Tetragonal Hf2CTe2 from first principles

Hf2CTe2 was built from Hf2CS2 (I-4m2; itself a randomly generated crystal) by replacing S by Te.

r2SCAN+D3(BJ): meta-GGA DFT (VASP), gave the structure
PBE+D3(BJ): plane-wave DFT (VASP), relaxed for itself
LDA: plane-wave DFT (GPAW), relaxed for itself

Computing times, on virtual CPUs of a shared server
Method | k-points | One run
r2SCAN+D3(BJ) (VASP) | 10×10×10 | not given
r2SCAN+D3(BJ) (GPAW) | 10×10×10 | 3.9 min on 8 CPUs
PBE+D3(BJ) (VASP) | 10×10×10 | not given
LDA (GPAW) | 10×10×10 | 3.5 min on 2 CPUs
r2SCAN (VASP) | 10×10×10 | not given
One run is the wall time to compute the 5-atom cell from scratch, at fixed geometry with those k-points, plus any analysis of its bands, orbitals and charges, which differs between methods.

A machine-learned potential finds that this structure, once disturbed, distorts and gains at least 8 meV per atom. The formation energy's elemental references include diamond-cubic C.

The crystal is tetragonal, I4/mmm (No. 139), with a = 4.420 Å, c = 13.187 Å. Its sites are C 2b (0, 0, 1/2); Te 4e (0, 0, 0.1497); Hf 4c (0, 1/2, 0).

Formation energy (eV/atom): r2SCAN+D3(BJ) gives −0.663, PBE+D3(BJ) gives −0.491, LDA gives −0.474
Volume per atom (Å³): r2SCAN+D3(BJ) gives 25.76, PBE+D3(BJ) gives 24.59, LDA gives 24.13

It has no band gap in r2SCAN+D3(BJ), and the states at the Fermi level are mainly Hf d, C p and Te p.